Relaxed crystal structures

MnVO4 (Cmcm), relaxed in r2SCAN+U:
{"group": "Cmcm", "cell": {"a": 5.591, "b": 8.122, "c": 6.339}, "sites": [["Mn", "4a", 0, 0, 0], ["V", "4c", 0, 0.3521, 0.25], ["O", "8f", 0, 0.2286, 0.0365], ["O", "8g", 0.2574, 0.4739, 0.25]]}
